Relaxed structures: P63/mmc WB2(10-12) on P-6m2 WC(10-11)

1 cell of WB2(10-12) on 4 of WC(10-11), with [1-210] along [1-210]; the film is strained by +1.9% and −3.4% in the plane and +0.5% along its normal. The learned potential PET-MAD placed the film on the substrate, for up to three pairs of terminations. DFT then relaxed up to 6 Å on each side of the interface, with the rest of the substrate held and the rest of the film rigid, and the same atoms of each slab alone.

The interface (40 B, 28 C and 48 W atoms), relaxed in r2SCAN+rVV10:
116
Lattice="2.9049 0 0 0 15.1547 0 0 0 38.4" pbc="T T F"
C 2.902 2.945 6.905
C 1.45 6.734 6.905
C 2.902 10.522 6.905
C 1.45 14.311 6.905
W 1.454 1.397 7.191
W 0.002 5.185 7.191
W 1.454 8.974 7.191
W 0.002 12.763 7.191
C 2.904 0.858 8.748
C 1.452 4.646 8.748
C 2.904 8.435 8.748
C 1.452 12.224 8.748
W 2.904 3.023 9.04
W 1.452 6.812 9.04
W 2.904 10.601 9.04
W 1.452 14.389 9.04
C 1.451 2.513 10.643
C 2.904 6.301 10.643
C 1.451 10.09 10.643
C 2.904 13.879 10.643
W 0 0.901 10.947
W 1.453 4.69 10.947
W 0 8.479 10.947
W 1.453 12.268 10.947
C 1.453 0.393 12.526
C 0 4.182 12.526
C 1.453 7.971 12.526
C 0 11.759 12.526
W 1.453 2.566 12.839
W 0 6.355 12.839
W 1.453 10.143 12.839
W 0 13.932 12.839
C 0 2.068 14.428
C 1.453 5.839 14.4
C 0 9.633 14.4
C 1.453 13.438 14.41
W 1.453 0.465 14.727
W 0 4.222 14.722
W 1.453 8.021 14.709
W 0 11.816 14.709
C 1.453 3.711 16.34
C 0 7.505 16.274
C 1.453 11.303 16.276
C 0 15.141 16.279
W 1.452 5.875 16.565
W 0 9.682 16.591
W 1.453 13.498 16.592
W 0 2.136 16.672
C 0 5.36 18.062
C 1.453 9.136 18.084
C 0 13.008 18.092
C 1.452 1.638 18.29
W 0 7.448 18.446
W 1.452 11.412 18.434
W 1.452 3.856 18.537
W 0 15.149 18.492
W 1.452 9.057 20.146
B 0 10.816 20.099
W 1.452 1.631 20.528
B 0 3.485 20.51
B 1.452 6.924 20.604
B 0 15.09 20.645
B 1.452 11.234 20.844
W 0 13.007 21.147
B 0 7.725 21.211
B 1.452 3.826 21.416
B 1.452 14.736 21.491
W 0 5.588 21.852
W 0 9.899 22.341
B 1.452 11.762 22.493
B 1.453 0.811 22.822
W 0 2.593 22.967
B 2.905 7.772 23.042
B 1.452 4.382 23.209
B 0 12.053 23.304
B 1.452 8.673 23.629
W 1.453 13.875 23.584
B 0 0.531 23.842
B 2.905 4.722 24.081
W 1.452 6.549 24.341
W 1.452 10.78 24.697
B 0 12.63 24.932
B 0.001 1.718 25.211
B 1.452 8.686 25.435
W 1.452 3.519 25.502
B 1.452 12.936 25.736
B 2.904 5.366 25.75
B 2.905 9.611 26.046
W 0 14.781 25.985
B 1.453 1.425 26.272
B 1.452 5.677 26.577
W 2.904 7.512 26.801
W 0.001 11.71 27.129
B 1.453 13.557 27.369
B 1.453 2.656 27.645
W 0 4.446 27.927
B 2.904 9.601 27.887
B 1.452 6.297 28.203
B 0 13.888 28.213
W 1.453 0.532 28.415
B 1.453 10.509 28.468
B 0 2.331 28.654
B 2.904 6.635 29.033
W 1.451 8.409 29.232
W 1.455 12.643 29.55
B 0 14.403 29.988
B 0 3.611 30.231
W 1.453 5.355 30.291
B 1.452 10.533 30.398
B 0 11.302 30.641
W 0.001 1.424 30.693
B 1.453 14.834 30.693
B 1.453 3.121 30.876
B 2.905 7.017 30.907
B 1.453 7.521 31.495
W 0 9.206 31.495

The strained slab of P63/mmc WB2(10-12) alone (40 B and 20 W atoms), relaxed in r2SCAN+rVV10:
60
Lattice="2.9049 0 0 0 15.1547 0 0 0 25.6" pbc="T T F"
B 2.903 10.836 7.004
W 1.451 9.137 7.127
B 1.451 11.528 7.176
B 2.903 15.121 7.538
W 1.451 1.681 7.806
B 2.903 3.417 7.844
B 1.451 6.951 7.803
B 2.903 7.753 8.114
W 2.903 12.9 8.217
B 1.451 14.688 8.352
B 1.451 3.885 8.527
W 2.903 5.647 8.965
W 2.903 9.902 9.315
B 1.451 11.679 9.515
B 1.451 0.806 9.842
W 2.903 2.625 10.148
B 2.903 7.792 10.088
B 1.451 4.408 10.313
B 2.903 12.041 10.308
W 1.451 13.87 10.635
B 1.451 8.696 10.652
B 2.904 0.51 10.892
B 2.903 4.755 11.168
W 1.45 6.6 11.411
W 1.451 10.811 11.748
B 2.904 12.624 11.978
B 2.905 1.73 12.271
B 1.451 8.697 12.494
W 1.451 3.531 12.561
B 2.902 5.377 12.81
B 1.451 12.947 12.795
W 2.904 14.792 13.045
B 2.903 9.623 13.106
B 1.451 1.437 13.331
B 1.45 5.688 13.636
W 2.903 7.524 13.86
W 2.904 11.722 14.189
B 1.452 13.569 14.428
B 1.452 2.667 14.705
B 2.903 9.613 14.947
W 2.903 4.458 14.987
B 1.45 6.308 15.262
B 2.904 13.9 15.272
W 1.452 0.544 15.475
B 1.451 10.521 15.527
B 2.904 2.343 15.713
B 2.903 6.646 16.093
W 1.45 8.421 16.291
W 1.454 12.655 16.61
B 2.904 14.414 17.047
B 2.904 3.622 17.291
W 1.451 5.367 17.35
B 1.451 10.544 17.458
B 2.904 11.314 17.701
W 2.904 1.436 17.752
B 1.452 14.845 17.753
B 1.451 3.132 17.936
B 2.903 7.028 17.966
B 1.451 7.533 18.555
W 2.904 9.218 18.555
